Relaxed crystal structures

NiCrO3 (P21/c), relaxed in r2SCAN+rVV10:
{"group": "P2_1/c", "cell": {"a": 7.302, "b": 4.846, "c": 5.257, "beta": 95.36}, "sites": [["Ni", "4e", 0.647, 0.001, 0.6995], ["Cr", "4e", 0.8439, -0.0033, 0.3041], ["O", "4e", 0.7468, 0.3065, 0.5028], ["O", "4e", 0.6036, 0.8453, 0.3554], ["O", "4e", 0.9135, 0.8384, 0.6477]]}

NiCrO3 (R32), relaxed in r2SCAN+rVV10:
{"group": "R32", "cell": {"a": 4.895, "c": 13.43}, "sites": [["Ni", "6c", 0, 0, 0.0997], ["Cr", "6c", 0, 0, 0.4005], ["O", "9d", 0.3143, 0, 0], ["O", "9e", 0.7021, 0, 0.5]]}

NiMnO3 (R3c), relaxed in r2SCAN+rVV10:
{"group": "R3c", "cell": {"a": 4.897, "c": 13.231}, "sites": [["Ni", "6a", 0, 0, 0.994], ["Mn", "6a", 0, 0, 0.197], ["O", "18b", 0.0412, 0.3465, 0.2647]]}

NiBO3 (C2/c), relaxed in r2SCAN+rVV10:
{"group": "C2/c", "cell": {"a": 8.563, "b": 8.11, "c": 4.534, "beta": 102.48}, "sites": [["Ni", "4e", 0, 0.9015, 0.25], ["Ni", "4e", 0, 0.289, 0.25], ["B", "8f", 0.3058, 0.0812, 0.202], ["O", "8f", 0.1246, 0.091, 0.1415], ["O", "8f", 0.3734, 0.2291, 0.3623], ["O", "8f", 0.3526, 0.0596, -0.0923]]}

NiBO3 (R-3c), relaxed in r2SCAN+rVV10:
{"group": "R-3c", "cell": {"a": 4.495, "c": 13.989}, "sites": [["Ni", "6b", 0, 0, 0], ["B", "6a", 0, 0, 0.25], ["O", "18e", 0.3053, 0, 0.25]]}

NiBO3 (Pmma), relaxed in r2SCAN+rVV10:
{"group": "Pmma", "cell": {"a": 7.681, "b": 2.623, "c": 4.069}, "sites": [["Ni", "2c", 0, 0, 0.5], ["B", "2f", 0.25, 0.5, 0.0532], ["O", "2e", 0.25, 0, 0.8536], ["O", "4j", 0.0944, 0.5, 0.2532]]}
